Relaxed surfaces of K2Ra2BaO4 (C2/m)

Miller indices refer to the conventional cell with roughly a = 13.2 Å, b = 4.0 Å, c = 9.7 Å, beta = 119.5°. A slab's termination, or an adsorbate's site, needn't be the most stable one. Unless it was free, the lattice is the bulk crystal's, which may come from another functional.

A (001) slab (2 Ba, 4 K, 8 O and 4 Ra atoms), relaxed in r2SCAN:
18
Lattice="4.0189 0 0 -2.0095 6.6435 0 0 0 30.1136" pbc="T T F"
K 0 3.377 7.966
O 2.009 4.887 8.665
Ra 0 6.641 9.267
O 0 1.851 10.258
Ba 2.009 3.702 11
O 0 5.549 11.612
Ra 0 0.74 12.617
O 2.009 2.397 13.404
K 0 4.14 14.021
K 2.009 2.504 16.092
O 0 4.246 16.71
Ra 2.009 5.903 17.497
O 2.009 1.095 18.502
Ba 0 2.942 19.114
O 2.009 4.793 19.855
Ra 2.009 0.002 20.847
O 0 1.757 21.449
K 2.009 3.266 22.147

A (001) slab (3 Ba, 6 K, 12 O and 6 Ra atoms), relaxed in r2SCAN with the first 9 atoms held:
27
Lattice="4.0189 0 0 -2.0095 6.6435 0 0 0 38.251" pbc="T T F"
K 2.009 2.512 16.097
O 0 4.238 16.719
Ra 2.009 5.92 17.448
O 2.009 1.125 18.488
Ba 0 2.969 19.126
O 2.009 4.814 19.763
Ra 2.009 0.019 20.803
O 0 1.701 21.532
K 2.009 3.427 22.154
K 0 3.377 7.966
O 2.009 4.887 8.665
Ra 0 6.641 9.267
O 0 1.851 10.258
Ba 2.009 3.702 11
O 0 5.549 11.612
Ra 0 0.74 12.617
O 2.009 2.397 13.404
K 0 4.14 14.021
K 0 1.799 24.23
O 2.009 3.542 24.847
Ra 0 5.199 25.634
O 0 0.39 26.639
Ba 2.009 2.237 27.251
O 0 4.088 27.993
Ra 2.009 5.941 28.984
O 2.009 1.052 29.586
K 0 2.562 30.285
